Relaxed structures: C2/m NbSb2(20-1) on Fd-3m LaNi2(100)

4 cells of NbSb2(20-1) on 4 of LaNi2(100), with [010] along [001]; the film is strained by −0.4% and −0.5% in the plane and +0.5% along its normal. The learned potential PET-MAD placed the film on the substrate, for up to three pairs of terminations. DFT then relaxed up to 6 Å on each side of the interface, with the rest of the substrate held and the rest of the film rigid, and the same atoms of each slab alone.

The interface (28 La, 24 Nb, 56 Ni and 48 Sb atoms), relaxed in r2SCAN+rVV10:
156
Lattice="5.1454 5.1454 0 -10.2909 10.2909 0 0 0 40.32" pbc="T T F"
La -2.575 5.134 6.812
La 2.571 5.134 6.812
La -7.72 10.28 6.812
La -2.575 10.28 6.812
Ni 0 1.243 7.9
Ni 0 3.894 7.907
Ni -5.145 6.389 7.9
Ni 0 6.389 7.9
Ni -5.145 9.039 7.907
Ni 0 9.039 7.907
Ni -5.145 11.534 7.9
Ni -5.145 14.185 7.907
La -2.572 7.708 8.674
La 2.573 7.708 8.674
La -7.718 12.854 8.674
La -2.572 12.854 8.674
Ni -3.808 5.142 9.565
Ni -1.34 5.142 9.567
Ni 1.337 5.142 9.565
Ni 3.805 5.142 9.567
Ni -8.953 10.287 9.565
Ni -6.485 10.288 9.567
Ni -3.808 10.287 9.565
Ni -1.34 10.288 9.567
La 0.002 2.573 10.508
La -5.143 7.718 10.508
La 0.002 7.718 10.508
La -5.143 12.864 10.508
Ni -2.572 3.853 11.393
Ni 2.574 3.853 11.393
Ni -2.572 6.437 11.394
Ni 2.574 6.437 11.394
Ni -7.717 8.998 11.393
Ni -2.572 8.998 11.393
Ni -7.717 11.582 11.394
Ni -2.572 11.582 11.394
La 0 0 12.295
La -5.145 5.145 12.295
La 0 5.145 12.295
La -5.145 10.291 12.295
Ni -1.286 2.573 13.205
Ni 1.286 2.573 13.205
Ni -6.432 7.718 13.205
Ni -3.859 7.718 13.205
Ni -1.286 7.718 13.205
Ni 1.286 7.718 13.205
Ni -6.432 12.864 13.205
Ni -3.859 12.864 13.205
La 2.562 5.231 14.107
La -2.551 10.184 14.144
La -7.716 10.273 14.095
La -2.586 5.172 14.186
Ni -5.172 14.117 14.95
Ni -0.048 1.323 14.965
Ni -0.029 3.874 15.029
Ni -5.082 8.95 14.991
Ni -5.121 11.588 14.951
Ni -5.101 6.426 15.088
Ni -0.009 6.459 15.077
Ni 0.005 8.992 15.115
La 2.498 2.646 15.815
La -2.505 12.781 15.872
La -2.545 2.583 16.021
La -2.58 7.69 16.135
Ni -9.07 10.278 16.557
Ni -6.405 10.267 16.559
Ni 3.891 5.126 16.727
Ni 1.277 5.133 16.821
Ni -3.902 10.31 16.751
Ni -3.872 5.144 16.943
Ni -1.217 5.13 16.859
Ni -1.272 10.313 16.892
La -5.189 12.804 17.889
La 0.065 7.705 18.018
La 0.047 2.502 18.059
La -5.211 7.863 18.126
Ni -7.675 11.476 18.125
Ni -7.825 9.12 18.196
Ni 2.612 3.836 18.512
Ni -2.5 3.806 18.648
Ni 2.682 6.178 18.601
Ni -2.755 9.32 18.649
Ni -2.642 11.67 18.609
Ni -2.399 6.221 18.766
Sb -4.339 5.567 20.345
Sb -4.544 10.844 20.282
Sb -5.717 14.855 20.259
Sb -0.819 4.784 20.419
Sb -8.156 12.172 20.414
Sb -1.818 8.105 20.53
Sb -7.291 8.447 20.507
Sb 1.845 7.336 20.621
Nb 1.908 4.575 21.306
Nb -1.903 10.878 21.314
Nb -0.619 1.984 21.392
Nb -4.482 8.323 21.401
Nb -8.868 10.154 22.421
Nb -6.281 12.786 22.407
Nb -2.465 6.268 22.505
Nb 0.15 8.876 22.468
Sb -6.098 10.012 23.035
Sb -3.549 12.508 23.004
Sb -2.228 3.572 23.086
Sb 0.303 6.114 23.073
Sb 1.28 2.633 23.442
Sb 3.832 5.201 23.43
Sb -5.203 6.456 23.452
Sb -2.608 9.047 23.466
Sb -2.571 6.442 25.427
Sb 0.002 9.015 25.427
Sb -9.003 10.301 25.427
Sb -6.43 12.874 25.427
Sb -1.653 2.943 25.747
Sb 0.92 5.516 25.747
Sb -5.512 9.375 25.747
Sb -2.939 11.947 25.747
Nb 1.112 2.759 26.384
Nb 3.684 5.332 26.384
Nb -5.32 6.619 26.384
Nb -2.748 9.191 26.384
Nb -3.253 4.554 27.547
Nb -0.68 7.127 27.547
Nb -7.112 10.986 27.547
Nb -4.539 13.559 27.547
Sb -0.492 4.369 28.186
Sb 2.08 6.942 28.186
Sb -6.924 8.228 28.186
Sb -4.351 10.801 28.186
Sb 0.425 0.872 28.504
Sb 2.998 3.444 28.504
Sb -3.434 7.303 28.504
Sb -0.861 9.876 28.504
Sb -3.377 4.675 30.482
Sb -0.804 7.248 30.482
Sb -7.235 11.107 30.482
Sb -4.663 13.68 30.482
Sb 0.121 3.752 30.869
Sb 2.693 6.325 30.869
Sb -6.311 7.611 30.869
Sb -3.739 10.184 30.869
Nb 0.309 0.99 31.416
Nb 2.882 3.563 31.416
Nb -3.55 7.422 31.416
Nb -0.977 9.995 31.416
Nb -1.506 5.378 32.526
Nb 1.067 7.95 32.526
Nb -7.937 9.237 32.526
Nb -5.365 11.809 32.526
Sb -1.298 2.601 33.352
Sb 1.275 5.174 33.352
Sb -5.157 9.033 33.352
Sb -2.584 11.606 33.352
Sb -4.209 5.505 33.596
Sb -1.637 8.078 33.596
Sb -8.068 11.937 33.596
Sb -5.496 14.51 33.596

The strained slab of C2/m NbSb2(20-1) alone (24 Nb and 48 Sb atoms), relaxed in r2SCAN+rVV10:
72
Lattice="5.1454 5.1454 0 -10.2909 10.2909 0 0 0 26.88" pbc="T T F"
Sb -4.311 5.596 6.874
Sb -1.739 8.169 6.874
Sb -8.171 12.028 6.874
Sb -5.598 14.601 6.874
Sb -0.786 4.643 6.974
Sb 1.787 7.216 6.974
Sb -7.217 8.502 6.974
Sb -4.645 11.075 6.974
Nb -0.591 1.876 7.829
Nb 1.981 4.449 7.829
Nb -4.45 8.308 7.829
Nb -1.878 10.88 7.829
Nb -2.429 6.286 8.966
Nb 0.144 8.858 8.966
Nb -8.86 10.145 8.966
Nb -6.288 12.717 8.966
Sb -2.223 3.507 9.47
Sb 0.35 6.08 9.47
Sb -6.082 9.939 9.47
Sb -3.509 12.511 9.47
Sb 1.264 2.594 9.913
Sb 3.836 5.167 9.913
Sb -5.168 6.453 9.913
Sb -2.595 9.026 9.913
Sb -2.551 6.409 11.907
Sb 0.022 8.981 11.907
Sb -8.983 10.268 11.907
Sb -6.41 12.841 11.907
Sb -1.633 2.91 12.228
Sb 0.94 5.482 12.228
Sb -5.492 9.341 12.228
Sb -2.919 11.914 12.228
Nb 1.132 2.726 12.865
Nb 3.704 5.299 12.865
Nb -5.3 6.585 12.865
Nb -2.727 9.158 12.865
Nb -3.233 4.521 14.028
Nb -0.66 7.094 14.028
Nb -7.092 10.953 14.028
Nb -4.519 13.526 14.028
Sb -0.472 4.336 14.667
Sb 2.101 6.909 14.667
Sb -6.904 8.195 14.667
Sb -4.331 10.768 14.667
Sb 0.445 0.838 14.985
Sb 3.018 3.411 14.985
Sb -3.414 7.27 14.985
Sb -0.841 9.843 14.985
Sb -3.357 4.642 16.962
Sb -0.784 7.215 16.962
Sb -7.215 11.074 16.962
Sb -4.643 13.647 16.962
Sb 0.141 3.719 17.35
Sb 2.713 6.291 17.35
Sb -6.291 7.578 17.35
Sb -3.719 10.15 17.35
Nb 0.329 0.957 17.897
Nb 2.902 3.529 17.897
Nb -3.53 7.388 17.897
Nb -0.957 9.961 17.897
Nb -1.486 5.344 19.006
Nb 1.087 7.917 19.006
Nb -7.918 9.203 19.006
Nb -5.345 11.776 19.006
Sb -1.278 2.568 19.833
Sb 1.295 5.141 19.833
Sb -5.137 9 19.833
Sb -2.564 11.573 19.833
Sb -4.189 5.472 20.076
Sb -1.617 8.045 20.076
Sb -8.048 11.904 20.076
Sb -5.476 14.477 20.076

The interface (28 La, 24 Nb, 56 Ni and 48 Sb atoms), relaxed in r2SCAN+rVV10:
156
Lattice="5.1454 5.1454 0 -10.2909 10.2909 0 0 0 43.2" pbc="T T F"
La -2.591 2.595 7.509
La 2.554 2.595 7.509
La -7.737 7.74 7.509
La -2.591 7.74 7.509
Ni -2.612 5.153 7.98
Ni 2.533 5.153 7.98
Ni -7.758 10.299 7.98
Ni -2.612 10.299 7.98
La -0.001 0.013 9.813
La -5.147 5.158 9.813
La -0.001 5.158 9.813
La -5.147 10.303 9.813
Ni -2.569 3.792 9.898
Ni 2.577 3.792 9.898
Ni -2.571 6.503 9.896
Ni 2.575 6.503 9.896
Ni -7.714 8.937 9.898
Ni -2.569 8.937 9.898
Ni -7.716 11.648 9.896
Ni -2.571 11.648 9.896
Ni -1.202 2.573 11.482
Ni 1.204 2.573 11.483
Ni -6.347 7.718 11.482
Ni -3.941 7.719 11.483
Ni -1.202 7.718 11.482
Ni 1.204 7.719 11.483
Ni -6.347 12.864 11.482
Ni -3.941 12.864 11.483
La -2.576 5.143 12.267
La 2.569 5.143 12.267
La -7.721 10.289 12.267
La -2.576 10.289 12.267
Ni -0.001 1.255 13.198
Ni 0 3.892 13.201
Ni -5.147 6.4 13.198
Ni -0.001 6.4 13.198
Ni -5.146 9.038 13.201
Ni 0 9.038 13.201
Ni -5.147 11.546 13.198
Ni -5.146 14.183 13.201
La -2.573 2.573 14.092
La 2.573 2.573 14.092
La -7.718 7.718 14.092
La -2.573 7.718 14.092
Ni -6.504 10.268 14.912
Ni -3.783 10.325 14.912
Ni 3.908 5.041 15.049
Ni 1.253 5.107 15.037
Ni -3.904 5.247 15.038
Ni -1.245 5.175 15.03
Ni -9.083 10.184 15.06
Ni -1.202 10.397 15.053
La 0.005 2.457 15.847
La -0.006 7.804 15.845
La -5.148 8.185 16.134
La -5.145 12.453 16.12
Ni -2.555 4.04 16.73
Ni 2.563 6.256 16.74
Ni -2.55 9.214 16.739
Ni 2.628 3.815 16.799
Ni -2.601 6.468 16.785
Ni -7.825 8.999 16.802
Ni -7.721 11.351 16.756
Ni -2.481 11.573 16.785
La 0.044 5.147 18.055
La -4.956 5.28 18.112
Ni 1.294 2.369 18.209
Ni -1.307 2.576 18.189
La 4.937 5.019 18.216
Ni 1.304 7.75 18.197
Ni -1.312 7.904 18.239
Ni -3.879 7.979 18.447
Ni -6.474 7.652 18.509
Ni -6.353 12.555 18.464
Ni -3.818 12.911 18.539
La -3.204 10.677 19.747
La -7.057 9.866 19.785
Ni 0.008 2.401 20.131
Ni -0.028 7.926 20.157
La 2.467 3.175 20.406
La -2.436 6.944 20.411
Ni -5.231 7.92 20.527
La -2.599 2.605 20.613
Ni -5.007 12.649 20.606
Sb -6.228 6.347 22.368
Sb -3.995 14.231 22.415
Sb -3.791 8.912 22.502
Sb 0.118 2.408 22.613
Sb 2.773 5.161 22.649
Sb -6.445 11.657 22.591
Sb -0.079 7.854 22.675
Sb -2.677 5.123 22.832
Nb -6.42 8.956 23.486
Nb -3.764 11.572 23.485
Nb 0.047 5.124 23.593
Nb -2.521 2.539 23.815
Nb -0.431 0.474 24.648
Nb 2.148 3.063 24.589
Nb -4.34 6.932 24.575
Nb -1.753 9.507 24.559
Sb -1.581 6.758 25.247
Sb -7.976 10.583 25.197
Sb -5.379 13.159 25.192
Sb 0.942 9.341 25.298
Sb -7.06 7.092 25.59
Sb -4.495 9.673 25.598
Sb -0.566 3.222 25.696
Sb 1.953 5.761 25.706
Sb -0.586 0.627 27.61
Sb 1.986 3.2 27.61
Sb -4.445 7.059 27.61
Sb -1.873 9.631 27.61
Sb -3.527 3.56 27.93
Sb -0.954 6.132 27.93
Sb -7.386 9.991 27.93
Sb -4.814 12.564 27.93
Nb -0.763 3.376 28.567
Nb 1.81 5.949 28.567
Nb -7.195 7.235 28.567
Nb -4.622 9.808 28.567
Nb 1.304 1.312 29.73
Nb 3.877 3.885 29.73
Nb -5.128 5.171 29.73
Nb -2.555 7.744 29.73
Sb -2.367 4.986 30.369
Sb 0.206 7.559 30.369
Sb -8.798 8.845 30.369
Sb -6.226 11.418 30.369
Sb -1.449 1.488 30.688
Sb 1.124 4.061 30.688
Sb -5.308 7.92 30.688
Sb -2.736 10.493 30.688
Sb 1.181 1.433 32.665
Sb 3.754 4.006 32.665
Sb -5.251 5.292 32.665
Sb -2.678 7.865 32.665
Sb -1.754 4.369 33.052
Sb 0.819 6.941 33.052
Sb -8.186 8.228 33.052
Sb -5.613 10.8 33.052
Nb -1.565 1.607 33.599
Nb 1.007 4.179 33.599
Nb -5.424 8.038 33.599
Nb -2.852 10.611 33.599
Nb -3.38 5.994 34.709
Nb -0.807 8.567 34.709
Nb -9.812 9.853 34.709
Nb -7.239 12.426 34.709
Sb -3.172 3.218 35.536
Sb -0.599 5.791 35.536
Sb -7.031 9.65 35.536
Sb -4.458 12.223 35.536
Sb 0.348 2.263 35.779
Sb 2.921 4.836 35.779
Sb -6.084 6.122 35.779
Sb -3.511 8.695 35.779

The interface (28 La, 24 Nb, 56 Ni and 48 Sb atoms), relaxed in r2SCAN+rVV10:
156
Lattice="5.1454 5.1454 0 -10.2909 10.2909 0 0 0 40.32" pbc="T T F"
Ni 0.004 1.285 6.75
Ni -5.142 6.431 6.75
Ni 0.004 6.431 6.75
Ni -5.142 11.576 6.75
La -2.573 2.581 6.791
La 2.572 2.581 6.791
Ni 0.002 3.863 6.753
La -7.719 7.727 6.791
La -2.573 7.727 6.791
Ni -5.143 9.008 6.753
Ni 0.002 9.008 6.753
Ni -5.143 14.153 6.753
Ni -3.777 5.147 8.276
Ni -1.365 5.145 8.277
Ni 1.368 5.147 8.276
Ni 3.78 5.145 8.277
Ni -8.923 10.292 8.276
Ni -6.511 10.29 8.277
Ni -3.777 10.292 8.276
Ni -1.365 10.29 8.277
La 0.001 2.571 9.082
La -5.145 7.716 9.082
La 0.001 7.716 9.082
La -5.145 12.862 9.082
Ni -2.572 3.825 10.001
Ni 2.573 3.825 10.001
Ni -2.571 6.466 10.003
Ni 2.575 6.466 10.003
Ni -7.718 8.971 10.001
Ni -2.572 8.971 10.001
Ni -7.716 11.611 10.003
Ni -2.571 11.611 10.003
La -5.144 5.143 10.891
La 0.002 5.143 10.891
La -10.289 10.288 10.891
La -5.144 10.289 10.891
Ni -1.286 2.573 11.814
Ni 1.286 2.573 11.814
Ni -6.432 7.718 11.814
Ni -3.859 7.718 11.814
Ni -1.286 7.718 11.814
Ni 1.286 7.718 11.814
Ni -6.432 12.864 11.814
Ni -3.859 12.864 11.814
La -2.573 5.145 12.723
La 2.573 5.145 12.723
La -7.718 10.291 12.723
La -2.573 10.291 12.723
Ni 0.024 1.23 13.494
Ni -0.051 3.812 13.531
Ni -0.101 6.437 13.593
Ni -5.117 8.973 13.617
Ni -5.047 11.557 13.596
Ni -5.043 14.089 13.582
Ni -5.129 6.486 13.671
Ni -0.087 8.989 13.656
La 2.296 7.742 14.455
La -7.407 12.849 14.485
La -7.669 7.733 14.735
La -2.6 7.744 14.81
Ni 3.943 4.997 15.334
Ni 1.069 5.08 15.254
Ni -1.297 5.144 15.351
Ni -3.901 5.171 15.442
Ni -9.033 10.112 15.441
Ni -6.303 10.265 15.399
Ni -3.915 10.242 15.475
Ni -1.195 10.323 15.471
Ni -5.148 8.063 15.916
La 0 2.211 15.98
Ni 2.373 6.328 16.74
Ni -2.534 3.671 16.934
Ni 2.376 3.844 16.851
Ni -7.688 11.76 16.86
La 0.129 7.81 17.115
Ni -2.448 11.481 17.215
La -5.067 12.551 17.242
Ni -2.29 6.147 17.331
Ni -9.173 10.191 17.834
La -4.891 5.971 17.969
La -6.897 9.085 18.066
La -0.291 4.525 18.171
La -3.115 9.07 18.169
La 3.719 5.362 18.614
Sb -2.471 11.755 20.142
Sb -2.326 6.52 20.248
Sb 0.304 8.964 20.378
Sb -8.88 10.361 20.4
Sb -6.162 12.871 20.425
Sb -5.09 9.339 20.637
Sb -1.293 2.826 20.668
Sb 1.284 5.493 20.719
Nb -4.975 6.57 21.413
Nb 1.429 2.742 21.479
Nb -2.369 9.191 21.464
Nb 3.98 5.289 21.657
Nb -2.94 4.559 22.468
Nb -0.381 7.12 22.499
Nb -6.8 10.943 22.484
Nb -4.225 13.532 22.474
Sb -6.621 8.164 23.076
Sb -4.011 10.803 23.113
Sb -0.204 4.357 23.151
Sb 2.353 6.982 23.2
Sb -3.1 7.274 23.504
Sb -0.509 9.854 23.519
Sb 0.786 0.822 23.566
Sb 3.338 3.353 23.573
Sb -3.072 4.666 25.505
Sb -0.5 7.239 25.505
Sb -6.931 11.098 25.505
Sb -4.359 13.671 25.505
Sb 0.419 3.74 25.826
Sb 2.991 6.313 25.826
Sb -6.013 7.599 25.826
Sb -3.441 10.172 25.826
Nb 0.61 0.984 26.462
Nb 3.183 3.556 26.462
Nb -3.249 7.415 26.462
Nb -0.676 9.988 26.462
Nb -1.182 5.351 27.625
Nb 1.391 7.924 27.625
Nb -7.614 9.21 27.625
Nb -5.041 11.783 27.625
Sb -0.994 2.593 28.264
Sb 1.579 5.166 28.264
Sb -4.853 9.025 28.264
Sb -2.28 11.598 28.264
Sb -3.935 5.527 28.583
Sb -1.363 8.1 28.583
Sb -7.794 11.959 28.583
Sb -5.222 14.532 28.583
Sb -1.305 5.472 30.56
Sb 1.267 8.045 30.56
Sb -7.737 9.331 30.56
Sb -5.164 11.904 30.56
Sb -0.381 1.976 30.948
Sb 2.192 4.549 30.948
Sb -4.24 8.408 30.948
Sb -1.667 10.981 30.948
Nb -4.051 5.646 31.494
Nb -1.479 8.219 31.494
Nb -7.91 12.078 31.494
Nb -5.338 14.651 31.494
Nb -2.007 3.602 32.604
Nb 0.566 6.175 32.604
Nb -5.866 10.034 32.604
Nb -3.294 12.606 32.604
Sb 0.774 3.398 33.431
Sb 3.346 5.971 33.431
Sb -5.658 7.257 33.431
Sb -3.085 9.83 33.431
Sb -2.138 6.302 33.674
Sb 0.435 8.875 33.674
Sb -8.57 10.162 33.674
Sb -5.997 12.734 33.674
